Relaxed crystal structures

Ga2TeF4 (P4/nmm), relaxed in r2SCAN+rVV10:
{"group": "P4/nmm", "origin": 2, "cell": {"a": 6.441, "c": 6.061}, "sites": [["Ga", "2a", 0.75, 0.25, 0], ["Ga", "2c", 0.25, 0.25, 0.3218], ["Te", "2c", 0.25, 0.25, 0.7225], ["F", "8i", 0.25, 0.5293, 0.1852]]}

Ga2TeF4 (Pmma), relaxed in r2SCAN+rVV10:
{"group": "Pmma", "cell": {"a": 7.428, "b": 3.873, "c": 8.155}, "sites": [["Ga", "2a", 0, 0, 0], ["Ga", "2e", 0.25, 0, 0.3884], ["Te", "2f", 0.25, 0.5, 0.58], ["F", "2b", 0, 0.5, 0], ["F", "2e", 0.25, 0, 0.9392], ["F", "4i", 0.07, 0, 0.2204]]}

Ga2TeF4 (P21/c), relaxed in r2SCAN+rVV10:
{"group": "P2_1/c", "cell": {"a": 13.847, "b": 4.829, "c": 7.247, "beta": 96.83}, "sites": [["Ga", "4e", 0.0956, 0.2515, 0.2848], ["Ga", "4e", 0.2881, 0.7571, 0.3611], ["Te", "4e", 0.3845, 0.9881, 0.6367], ["F", "4e", 0.1709, 0.5566, 0.3812], ["F", "4e", 0.2074, 0.0474, 0.252], ["F", "4e", 0.0971, 0.119, 0.5348], ["F", "4e", 0.0203, 0.9431, 0.1945]]}

Ga2TeF4 (P21/m), relaxed in r2SCAN+rVV10:
{"group": "P2_1/m", "cell": {"a": 7.076, "b": 7.331, "c": 10.752, "beta": 89.81}, "sites": [["Ga", "2a", 0, 0, 0], ["Ga", "2b", 0.5, 0, 0], ["Ga", "4f", 0.2512, 0, 0.2874], ["Te", "2e", 0.0739, 0.25, 0.3996], ["Te", "2e", 0.4272, 0.75, 0.3997], ["F", "4f", 0.2505, 0.0184, 0.9413], ["F", "2e", 1.0106, 0.25, 0.0497], ["F", "2e", 0.5451, 0.25, 0.9576], ["F", "4f", 0.0832, 0.9272, 0.1583], ["F", "4f", 0.4232, 0.0734, 0.1599]]}

Ga2TeF4 (Pc), relaxed in r2SCAN+rVV10:
{"group": "Pc", "cell": {"a": 34.182, "b": 4.728, "c": 7.096, "beta": 88.96}, "sites": [["Ga", "2a", 0.0392, 0.0004, 0.263], ["Ga", "2a", 0.9629, 0.4999, 0.7329], ["Ga", "2a", 0.1156, 0.5004, 0.2927], ["Ga", "2a", 0.8865, 0.9991, 0.7032], ["Ga", "2a", 0.1923, 0.0005, 0.3203], ["Ga", "2a", 0.8098, 0.4996, 0.6757], ["Ga", "2a", 0.2704, 0.5065, 0.3515], ["Ga", "2a", 0.7317, 0.9925, 0.6444], ["Ga", "2a", 0.4449, 0.001, 0.6639], ["Ga", "2a", 0.5635, 0.215, 0.8967], ["Te", "2a", 0.3095, 0.7522, 0.602], ["Te", "2a", 0.6925, 0.7488, 0.3936], ["Te", "2a", 0.403, 0.731, 0.9166], ["Te", "2a", 0.4883, 0.3159, 0.9096], ["Te", "2a", 0.595, 0.274, 0.5493], ["F", "2a", 0.0389, 0.8615, 0.5129], ["F", "2a", 0.9627, 0.6385, 0.4829], ["F", "2a", 0.0111, 0.6803, 0.1832], ["F", "2a", 0.9907, 0.8202, 0.8125], ["F", "2a", 0.0672, 0.3198, 0.3427], ["F", "2a", 0.9346, 0.1807, 0.653], ["F", "2a", 0.0874, 0.8201, 0.2131], ["F", "2a", 0.9145, 0.6793, 0.7826], ["F", "2a", 0.1153, 0.3611, 0.0428], ["F", "2a", 0.8864, 0.139, 0.953], ["F", "2a", 0.1442, 0.817, 0.8717], ["F", "2a", 0.8576, 0.6838, 0.124], ["F", "2a", 0.1632, 0.316, 0.7411], ["F", "2a", 0.8386, 0.1837, 0.2547], ["F", "2a", 0.1928, 0.8555, 0.57], ["F", "2a", 0.8088, 0.6444, 0.426], ["F", "2a", 0.2221, 0.3116, 0.4018], ["F", "2a", 0.7796, 0.189, 0.5942], ["F", "2a", 0.2381, 0.801, 0.2573], ["F", "2a", 0.7638, 0.6988, 0.7387]]}

Ga2TeF4 (Cmcm), relaxed in r2SCAN+rVV10:
{"group": "Cmcm", "cell": {"a": 6.733, "b": 12.888, "c": 6.038}, "sites": [["Ga", "8g", 0.2299, 0.0767, 0.25], ["Te", "4c", 0, 0.2305, 0.25], ["F", "8e", 0.3097, 0, 0], ["F", "4c", 0, 0.9819, 0.25], ["F", "4c", 0, 0.6267, 0.25]]}

Ga2TeF4 (P21), relaxed in r2SCAN+rVV10:
{"group": "P2_1", "cell": {"a": 33.846, "b": 4.824, "c": 7.057, "beta": 91.33}, "sites": [["Ga", "2a", 0.0383, 0.0079, 0.0219], ["Ga", "2a", 0.0383, 1.0074, 0.5218], ["Ga", "2a", 0.1149, 0.5084, 0.0651], ["Ga", "2a", 0.1149, 0.5068, 0.565], ["Ga", "2a", 0.1919, 0.0083, 0.1064], ["Ga", "2a", 0.1919, 1.007, 0.6065], ["Ga", "2a", 0.2701, 0.5151, 0.1524], ["Ga", "2a", 0.2702, 0.501, 0.653], ["Ga", "2a", 0.4471, 0.9427, 0.4964], ["Ga", "2a", 0.447, 0.4481, 0.9971], ["Te", "2a", 0.3092, 0.7594, 0.4112], ["Te", "2a", 0.3099, 0.2589, 0.9118], ["Te", "2a", 0.4028, 0.682, 0.7352], ["Te", "2a", 0.4033, 0.1929, 0.2401], ["Te", "2a", 0.4998, 0.1972, 0.7507], ["F", "2a", 0.0382, 0.8711, 0.2718], ["F", "2a", 0.0382, 0.1441, 0.7718], ["F", "2a", 0.01, 0.6917, 0.938], ["F", "2a", 0.01, 0.3235, 0.438], ["F", "2a", 0.0667, 0.3232, 0.1057], ["F", "2a", 0.0667, 0.6921, 0.6057], ["F", "2a", 0.0865, 0.8241, 0.9815], ["F", "2a", 0.0865, 0.1912, 0.4815], ["F", "2a", 0.1149, 0.3708, 0.8152], ["F", "2a", 0.1149, 0.6445, 0.3152], ["F", "2a", 0.144, 0.8203, 0.6482], ["F", "2a", 0.144, 0.1951, 0.1484], ["F", "2a", 0.1626, 0.3196, 0.5231], ["F", "2a", 0.1627, 0.6957, 1.0232], ["F", "2a", 0.1927, 0.8659, 0.3563], ["F", "2a", 0.1926, 0.1499, 0.8563], ["F", "2a", 0.222, 0.3164, 0.1925], ["F", "2a", 0.2219, 0.6988, 0.6929], ["F", "2a", 0.2379, 0.8072, 0.0527], ["F", "2a", 0.2379, 0.2088, 0.5542]]}

Ga2Te3 (Cmcm), relaxed in r2SCAN+rVV10:
{"group": "Cmcm", "cell": {"a": 15.072, "b": 6.705, "c": 6.54}, "sites": [["Ga", "8e", 0.1057, 0, 0], ["Te", "4c", 0, 0.2344, 0.25], ["Te", "8g", 0.1753, 0.7484, 0.25]]}

Ga2TeF4 (P21/c), relaxed in r2SCAN:
{"group": "P2_1/c", "cell": {"a": 14.144, "b": 4.932, "c": 7.332, "beta": 97.1}, "sites": [["Ga", "4e", 0.0941, 0.2531, 0.2823], ["Ga", "4e", 0.2829, 0.7589, 0.3535], ["Te", "4e", 0.3786, 0.9708, 0.6306], ["F", "4e", 0.1705, 0.5507, 0.373], ["F", "4e", 0.2019, 0.0437, 0.2517], ["F", "4e", 0.0953, 0.1318, 0.532], ["F", "4e", 0.0173, 0.9527, 0.1994]]}

Ga2TeF4 (C2/c), relaxed in r2SCAN+rVV10:
{"group": "C2/c", "cell": {"a": 53.252, "b": 4.878, "c": 7.093, "beta": 96.47}, "sites": [["Ga", "8f", 0.0276, 0.0231, 0.0363], ["Ga", "8f", 0.0763, 0.4856, 0.6079], ["Ga", "8f", 0.1243, 0.0166, 0.1924], ["Ga", "8f", 0.1949, -0.0009, 0.5415], ["Te", "8f", 0.1655, 0.2896, 0.2671], ["Te", "8f", 0.2204, 0.2766, 0.8132], ["F", "8f", 0.0028, 0.2338, 0.4476], ["F", "8f", 0.0284, 0.1306, 0.7811], ["F", "8f", 0.0454, 0.3337, 0.1279], ["F", "8f", 0.058, 0.1758, 0.5139], ["F", "8f", 0.0759, 0.3682, 0.8613], ["F", "8f", 0.0935, 0.2, 0.21], ["F", "8f", 0.108, 0.3087, 0.5917], ["F", "8f", 0.1214, 0.1479, 0.9324]]}

Ga2TeF4 (P21/c), relaxed in r2SCAN+rVV10:
{"group": "P2_1/c", "cell": {"a": 26.159, "b": 4.841, "c": 7.091, "beta": 88.46}, "sites": [["Ga", "4e", 0.0493, 0.2546, 0.2632], ["Ga", "4e", 0.1479, 0.7434, 0.7887], ["Ga", "4e", 0.2453, 0.2615, 0.3243], ["Ga", "4e", 0.3884, 0.2491, 0.5996], ["Te", "4e", 0.3286, 0.5395, 0.356], ["Te", "4e", 0.4399, 0.5288, 0.8447], ["F", "4e", 0.0135, 0.9364, 0.1874], ["F", "4e", 0.0493, 0.382, 0.0121], ["F", "4e", 0.085, 0.5722, 0.3387], ["F", "4e", 0.1126, 0.4259, 0.7139], ["F", "4e", 0.1466, 0.617, 0.0409], ["F", "4e", 0.1828, 0.4439, 0.3748], ["F", "4e", 0.2125, 0.5657, 0.7405], ["F", "4e", 0.2391, 0.3997, 0.0687]]}
